Relaxed structures from a DFT study of an O vacancy near the interface of amorphous SiO2 on amorphous InGaZnO4

They can include metastable forms and reference structures, such as a clean host or a free molecule. Learned potentials proposed many of the starting structures, and made any amorphous part.

A reaction's end (Ga20HIn20O149Si35Zn20, charge +1), relaxed in HSE06:
245
Lattice="11 0 0 0 11 0 0 0 26.3236" pbc="T T T"
O 6.868 4.565 0.02
Si 9.307 10.099 0.079
O 4.727 10.329 0.06
O 7.616 9.981 0.173
O 9.748 0.569 0.4
O 6.706 1.914 0.423
O 1.563 7.504 0.522
Zn 8.837 2.17 0.577
O 4.635 3.782 0.572
Zn 0.438 5.829 0.573
Ga 6.264 0.171 0.708
O 2.15 2.518 0.723
O 2.091 10.447 0.817
In 5.392 5.823 0.914
O 9.536 6.067 1.008
O 6.663 7.47 1.112
O 10.001 9.072 1.157
In 8.631 7.63 1.879
Ga 0.934 8.772 1.887
Zn 3.006 3.894 1.959
In 1.888 1.033 2.19
O 9.07 3.238 2.172
O 1.06 4.766 2.192
O 6.046 10.823 2.479
O 4.324 5.451 2.682
Zn 4.599 9.435 2.687
O 2.712 8.504 2.839
Ga 10.697 3.646 2.861
O 10.984 7.533 3.094
O 0.733 10.294 3.134
O 6.008 2.889 3.205
O 0.466 2.058 3.342
O 3.497 10.98 3.337
O 3.142 2.571 3.436
Zn 7.865 2.524 3.454
Zn 3.668 7.037 3.742
O 8.176 8.589 3.662
Ga 5.556 4.558 3.799
Zn 7.412 10.345 3.835
O 7.017 5.665 3.943
Zn 0.824 5.949 3.871
In 5.02 1.255 3.996
Ga 2.236 9.884 4.149
O 8.559 0.879 4.245
O 5.135 8.276 4.241
O 10.355 4.576 4.494
In 10.64 0.652 4.651
Zn 6.846 7.459 4.83
In 9.976 8.207 4.781
O 2.418 6.195 4.96
Ga 2.535 2.248 5.155
O 6.173 10.963 5.257
O 1.732 0.601 5.404
In 8.416 4.993 5.376
O 4.763 4.625 5.464
O 7.309 3.218 5.614
O 2.616 9.072 5.716
O 10.509 9.891 5.746
O 4.233 1.927 5.902
O 8.62 7 5.854
Zn 5.064 9.401 5.926
O 0.219 7.074 6.141
O 1.85 3.612 6.236
In 7.928 1.279 6.349
O 10.114 1.901 6.309
Zn 10.862 3.697 6.296
Ga 3.142 4.998 6.284
Ga 1.939 7.562 6.51
Ga 5.654 3.56 6.729
O 6.208 8.005 6.898
O 9.445 4.83 7.314
In 1.975 10.535 7.252
O 3.153 6.463 7.428
Ga 10.012 6.676 7.505
O 4.242 10.191 7.54
O 8.111 10.545 7.511
Ga 4.484 1.015 7.622
O 6.109 1.884 7.588
Zn 9.991 9.89 7.616
O 6.533 4.954 7.708
O 3.971 3.96 7.919
Ga 7.509 8.829 7.898
Zn 5.346 6.638 8.062
O 2.74 1.302 8.212
O 1.626 8.656 8.212
Zn 10.381 1.72 8.329
O 9.214 8.159 8.294
O 8.486 2.278 8.418
O 0.304 0.016 8.454
Ga 2.422 3.065 8.526
Ga 7.967 4.09 8.598
O 0.588 3.297 8.808
O 0.377 6.2 8.795
Ga 6.807 1.539 9.342
In 2.28 7.016 9.418
O 4.378 7.635 9.5
O 6.843 9.078 9.617
In 4.755 9.627 9.644
O 5.043 0.719 9.654
Ga 10.777 4.734 9.68
Zn 4.918 4.204 9.849
O 6.68 3.312 9.954
O 8.933 4.964 9.964
Zn 0.929 9.655 9.99
O 3.217 3.059 10.292
O 6.131 5.878 10.544
O 3.35 5.65 10.644
O 2.89 10.133 10.74
O 7.619 0.757 10.786
In 8.299 9.842 10.84
O 10.294 10.349 10.831
In 3.242 1.136 10.99
O 1.412 8.012 11.169
Ga 7.777 5.675 11.284
Ga 4.725 6.723 11.337
O 9.768 2.468 11.428
O 0.525 4.966 11.369
Zn 2.372 4.245 11.553
Ga 10.632 0.888 11.841
In 7.734 2.57 11.844
H 8.495 7.027 11.814
O 1.337 1.558 11.98
O 4.769 8.447 12.081
O 5.715 2.42 12.376
Zn 10.498 3.821 12.607
In 0.479 6.784 12.563
O 7.653 4.498 12.674
In 2.771 9.004 12.713
O 7.623 9.374 12.755
O 3.632 1.021 13.089
O 4.625 5.619 13.113
O 9.937 10.995 13.376
O 2.463 4.159 13.491
O 2.337 6.862 13.494
O 10.345 8.312 13.498
Ga 5.784 9.127 13.535
O 5.99 0.046 13.645
Si 5.141 1.443 13.56
Zn 8.489 7.792 13.555
O 10.223 5.503 13.653
Zn 7.947 0.1 13.82
O 1.339 10.019 13.772
In 1.941 2.039 13.996
O 8.25 2.012 14.022
In 5.984 4.12 13.957
Si 3.21 5.56 13.956
O 10.88 2.652 14.105
Si 10.794 9.781 14.077
O 6.693 7.726 14.444
O 4.117 9.197 14.519
O 5.142 2.431 14.81
Si 9.508 2.471 14.959
Si 9.775 5.389 15.215
O 8.678 6.585 15.438
O 9.129 3.948 15.529
O 6.391 5.251 15.548
O 3.482 5.58 15.536
O 10.251 9.856 15.62
Si 7.029 6.677 15.666
O 2.142 1.963 15.96
O 0.068 5.625 16.129
Si 4.087 9.657 16.09
O 9.813 1.431 16.151
O 5.397 10.579 16.284
O 2.768 10.469 16.506
O 7.899 10.755 16.455
Si 9.518 10.911 16.614
Si 2.497 0.956 17.136
O 4.422 3.7 17.109
Si 3.619 5.074 17.07
O 6.683 7.343 17.083
O 4.272 8.416 17.09
Si 6.522 0.162 17.262
O 6.333 1.756 17.437
Si 0.59 5.465 17.646
O 2.11 4.92 17.65
Si 5.287 7.463 17.904
O 3.807 1.368 18.011
Si 4.976 2.481 17.982
O 4.473 6.082 18.007
O 9.977 10.677 18.127
O 1.29 0.884 18.2
O 0.544 6.956 18.276
O 10.601 4.489 18.474
O 6.484 10.488 18.727
Si 10.937 0.652 19.012
O 10.091 2.011 19.236
O 5.756 8.051 19.342
O 5.344 3.037 19.46
O 2.572 8.074 19.588
Si 10.344 3.514 19.741
Si 1.132 7.344 19.718
Si 5.86 9.582 19.905
O 4.322 9.928 20.291
O 0.265 10.982 20.43
O 3.112 3.977 20.459
O 0.148 8.355 20.503
O 1.324 5.984 20.551
O 0.647 3.472 20.683
Si 4.691 3.817 20.697
O 9.101 4.034 20.659
Si 3.312 8.798 20.84
O 5.258 5.327 20.875
Si 1.757 4.54 21.099
Si 0.596 9.689 21.319
O 6.693 9.784 21.261
O 4.034 7.636 21.719
O 2.168 9.555 21.69
O 4.945 2.99 22.056
Si 4.998 6.389 22.064
Si 8.809 3.949 22.248
O 6.451 6.96 22.427
O 7.528 3.023 22.535
O 1.896 4.713 22.693
O 10.819 9.8 22.707
O 8.877 8.04 22.828
Si 6.745 10.367 22.785
O 6.068 0.828 22.909
O 8.53 5.413 22.926
Si 6.104 2.425 23.017
O 10.141 3.43 22.999
O 8.328 10.604 23.078
Si 7.847 6.864 23.187
O 4.347 5.561 23.323
Si 9.421 9.468 23.393
O 6.092 9.367 23.848
Si 2.902 5.061 23.892
O 5.78 2.899 24.535
Si 10.544 3.47 24.568
O 2.357 6.349 24.731
O 0.709 2.384 24.833
O 2.951 3.703 24.79
O 7.587 6.89 24.8
O 9.672 9.42 24.98
O 2.949 0.929 25.122
O 2.821 9.097 25.078
O 10.868 4.96 25.167
O 9.112 3.208 25.321
Si 2.22 2.38 25.426
In 6.21 8.44 25.616
In 8.692 5.285 25.664
Si 2.753 7.586 25.702
Si 3.133 10.488 25.893
Si 5.94 3.231 26.104
O 4.309 7.295 26.176

A reaction's end (Ga20HIn20O149Si35Zn20, charge +1), relaxed in HSE06:
245
Lattice="11 0 0 0 11 0 0 0 26.3236" pbc="T T T"
O 6.836 4.593 0.032
Si 9.257 10.136 0.065
O 7.566 10.011 0.153
O 4.591 10.358 0.258
O 9.679 0.607 0.403
O 6.649 1.95 0.389
O 1.537 7.537 0.512
Zn 8.781 2.21 0.636
O 4.588 3.841 0.567
Zn 0.452 5.86 0.552
Ga 6.224 0.212 0.685
O 2.094 2.571 0.716
O 1.921 10.476 0.784
In 5.387 5.854 0.941
O 9.562 6.076 1.055
O 6.737 7.444 1.137
O 9.962 9.112 1.14
Ga 0.866 8.888 1.834
Zn 2.976 3.958 1.95
In 8.701 7.636 1.983
In 1.8 1.118 2.172
O 9.022 3.319 2.19
O 1.048 4.861 2.217
Zn 4.499 9.573 2.477
O 6.055 10.938 2.463
O 4.319 5.533 2.703
O 2.556 8.589 2.799
Ga 10.627 3.796 2.888
O 10.849 7.636 3.122
O 0.658 10.427 3.106
O 3.435 0.062 3.23
O 5.993 3.025 3.192
O 0.435 2.214 3.348
O 3.137 2.643 3.395
Zn 7.851 2.688 3.553
Zn 3.566 7.139 3.652
O 8.135 8.637 3.744
Ga 5.557 4.671 3.836
Zn 7.367 10.43 3.844
In 4.983 1.346 3.897
Zn 0.775 6.071 3.864
O 5.015 8.411 4.026
O 7.024 5.8 4.051
Ga 2.179 9.986 4.103
O 8.538 0.956 4.251
O 10.242 4.781 4.498
In 10.632 0.761 4.61
Zn 6.651 7.595 4.701
In 9.938 8.302 4.874
O 2.379 6.32 4.955
Ga 2.533 2.36 5.12
O 6.056 0.03 5.186
O 1.765 0.695 5.327
O 4.769 4.774 5.498
O 7.332 3.339 5.562
In 8.304 5.22 5.618
O 2.614 9.152 5.657
O 10.668 9.98 5.709
O 4.263 2.086 5.837
Zn 4.935 9.479 5.763
O 1.826 3.743 6.129
Zn 10.848 3.856 6.209
O 0.214 7.202 6.23
O 8.586 7.298 6.206
In 7.987 1.404 6.322
O 10.158 2.034 6.252
Ga 3.112 5.086 6.263
Ga 1.963 7.659 6.507
Ga 5.636 3.617 6.703
O 6.067 8.008 6.69
O 8.156 10.495 7.218
In 1.962 10.632 7.178
O 9.51 4.972 7.366
O 3.142 6.526 7.433
O 4.207 10.256 7.418
Ga 4.504 1.073 7.497
O 6.153 1.923 7.486
Ga 7.574 8.728 7.541
Zn 10.04 10.045 7.528
O 6.618 5.007 7.649
Ga 10.085 6.825 7.659
O 4 4.023 7.946
Zn 5.325 6.684 8.015
O 2.77 1.394 8.07
O 1.728 8.749 8.238
Zn 10.46 1.87 8.271
O 8.53 2.345 8.329
O 0.328 0.149 8.375
O 9.305 8.381 8.468
Ga 2.503 3.083 8.631
Ga 7.966 4.122 8.671
O 0.673 3.383 8.841
O 0.385 6.295 8.925
Ga 6.816 1.511 9.228
O 6.853 9.075 9.262
In 4.801 9.633 9.406
O 5.08 0.718 9.486
In 2.329 7.045 9.456
O 4.431 7.633 9.545
Ga 10.785 4.767 9.723
O 6.681 3.246 9.915
Zn 4.957 4.236 9.88
O 8.945 4.942 10.031
Zn 1.136 9.716 9.97
In 8.611 9.772 10.179
O 3.323 3.015 10.358
O 7.787 0.646 10.501
O 6.13 5.783 10.587
O 3.345 5.649 10.684
O 3.068 10.14 10.752
O 10.504 10.347 10.753
In 3.59 1.117 11.137
O 1.476 8.013 11.208
O 9.809 2.386 11.412
O 0.548 4.92 11.411
Ga 7.805 5.731 11.446
Ga 4.758 6.659 11.411
Zn 2.387 4.202 11.574
In 7.722 2.397 11.736
Ga 10.748 0.849 11.818
H 6.877 9.245 11.852
O 1.484 1.466 12.008
O 5.663 1.742 12.1
O 7.798 9.334 12.128
O 4.808 8.325 12.317
Zn 10.466 3.762 12.608
O 7.548 4.256 12.603
In 0.477 6.734 12.584
In 2.766 8.98 12.688
Zn 8.411 7.544 12.907
O 4.654 5.505 13.15
O 3.679 0.723 13.31
O 9.967 10.869 13.284
O 10.212 8.202 13.404
O 2.513 4.042 13.513
O 2.346 6.748 13.485
Zn 8.025 10.91 13.495
Si 5.245 1.143 13.555
O 10.234 5.402 13.688
O 1.293 9.805 13.834
O 6.101 10.713 13.756
O 8.242 1.821 13.882
Ga 5.569 8.91 13.944
In 1.959 1.946 14.007
Si 3.222 5.465 13.969
Si 10.722 9.622 14.04
O 10.866 2.507 14.062
In 6.099 4.117 14.062
O 6.995 7.872 14.448
O 5.418 2.303 14.635
O 3.959 9.024 14.791
Si 9.459 2.321 14.861
Si 9.784 5.248 15.246
O 9.046 3.807 15.409
O 6.379 5.431 15.509
O 3.483 5.537 15.551
O 10.116 9.733 15.558
O 8.787 6.457 15.663
Si 7.191 6.766 15.691
O 2.234 1.939 15.957
O 9.722 1.306 16.082
O 0.124 5.33 16.131
Si 3.974 9.61 16.323
O 5.296 10.543 16.384
O 7.837 10.63 16.599
Si 9.449 10.796 16.588
O 2.663 10.44 16.705
O 4.492 3.643 17.027
O 6.679 7.473 17.049
Si 3.679 5.026 17.07
Si 2.465 0.988 17.204
Si 6.472 0.09 17.345
O 4.218 8.416 17.357
O 6.313 1.694 17.485
O 2.191 4.868 17.706
Si 0.632 5.306 17.655
Si 4.975 2.461 18.001
O 4.591 6.003 17.989
Si 5.339 7.426 17.968
O 3.772 1.39 18.085
O 10.041 10.602 18.066
O 1.221 1.06 18.214
O 0.488 6.812 18.251
O 10.675 4.312 18.497
O 6.391 10.451 18.822
Si 10.903 0.614 18.994
O 9.988 1.905 19.323
O 5.827 7.958 19.426
O 5.316 3.08 19.455
O 2.482 7.909 19.62
Si 1.014 7.231 19.712
Si 10.343 3.402 19.789
Si 5.794 9.502 19.974
O 4.227 9.786 20.276
O 0.307 10.896 20.364
O 3.087 4.042 20.478
O 0.045 8.285 20.464
O 1.127 5.883 20.579
O 0.647 3.338 20.745
Si 4.661 3.827 20.708
O 9.104 3.996 20.662
Si 3.221 8.668 20.847
O 5.293 5.304 20.921
Si 1.694 4.488 21.134
Si 0.53 9.608 21.282
O 6.566 9.758 21.354
O 3.968 7.547 21.748
O 2.081 9.417 21.704
O 4.886 2.958 22.044
Si 4.983 6.352 22.107
Si 8.769 3.938 22.241
O 7.475 3.025 22.525
O 6.396 6.988 22.507
O 1.861 4.716 22.719
O 10.734 9.81 22.651
O 8.828 8.053 22.828
O 8.492 5.42 22.863
Si 6.659 10.375 22.857
O 6.002 0.843 22.976
Si 6.051 2.442 23.026
O 10.084 3.425 23.023
O 8.249 10.607 23.105
Si 7.831 6.853 23.188
O 4.34 5.509 23.354
Si 9.363 9.485 23.384
Si 2.88 5.052 23.91
O 6.004 9.416 23.96
O 5.726 2.968 24.525
Si 10.502 3.475 24.585
O 0.664 2.381 24.831
O 2.918 3.689 24.792
O 2.373 6.349 24.758
O 7.618 6.872 24.81
O 9.641 9.457 24.969
O 2.81 9.113 25.094
O 2.913 0.937 25.15
O 10.847 4.966 25.174
Si 2.172 2.387 25.427
O 9.08 3.228 25.36
In 6.278 8.391 25.647
In 8.685 5.293 25.74
Si 2.75 7.601 25.719
Si 3.046 10.5 25.932
Si 5.889 3.277 26.097
O 4.309 7.335 26.218
